Relaxed structures: Li3AcSb2

In Li3AcSb2, every Ac atom was replaced by Y, La or Gd. Each began in the structure of Li3AcSb2, and the atoms and the lattice relaxed within its symmetry.

Li3YSb2 (P-3m1), relaxed in PBEsol (VASP):
{"group": "P-3m1", "cell": {"a": 4.497, "c": 7.052}, "sites": [["Li", "1a", 0, 0, 0], ["Li", "2d", "1/3", "2/3", 0.1517], ["Sb", "2d", "1/3", "2/3", 0.7478], ["Y", "1b", 0, 0, 0.5]]}

Li3LaSb2 (P-3m1), relaxed in PBEsol (VASP):
{"group": "P-3m1", "cell": {"a": 4.59, "c": 7.345}, "sites": [["La", "1b", 0, 0, 0.5], ["Li", "1a", 0, 0, 0], ["Li", "2d", "1/3", "2/3", 0.1446], ["Sb", "2d", "1/3", "2/3", 0.7571]]}

Li3LaSb2 (P-3m1), relaxed in r2SCAN (VASP):
{"group": "P-3m1", "cell": {"a": 4.638, "c": 7.477}, "sites": [["La", "1b", 0, 0, 0.5], ["Li", "1a", 0, 0, 0], ["Li", "2d", "1/3", "2/3", 0.1411], ["Sb", "2d", "1/3", "2/3", 0.7587]]}

Li3GdSb2 (P-3m1), spin-polarized, relaxed in PBEsol (VASP):
{"group": "P-3m1", "cell": {"a": 4.514, "c": 7.098}, "sites": [["Gd", "1b", 0, 0, 0.5], ["Li", "1a", 0, 0, 0], ["Li", "2d", "1/3", "2/3", 0.1501], ["Sb", "2d", "1/3", "2/3", 0.7487]]}

Li3GdSb2 (P-3m1), held on the lattice of Li3AcSb2, spin-polarized, relaxed in PBEsol (VASP):
{"group": "P-3m1", "cell": {"a": 4.657, "c": 7.574}, "sites": [["Gd", "1b", 0, 0, 0.5], ["Li", "1a", 0, 0, 0], ["Li", "2d", "1/3", "2/3", 0.1515], ["Sb", "2d", "1/3", "2/3", 0.7438]]}

Li3GdSb2 (P-3m1), held on the lattice of Li3AcSb2, spin-polarized, relaxed in r2SCAN (VASP):
{"group": "P-3m1", "cell": {"a": 4.707, "c": 7.696}, "sites": [["Gd", "1b", 0, 0, 0.5], ["Li", "1a", 0, 0, 0], ["Li", "2d", "1/3", "2/3", 0.1507], ["Sb", "2d", "1/3", "2/3", 0.7451]]}
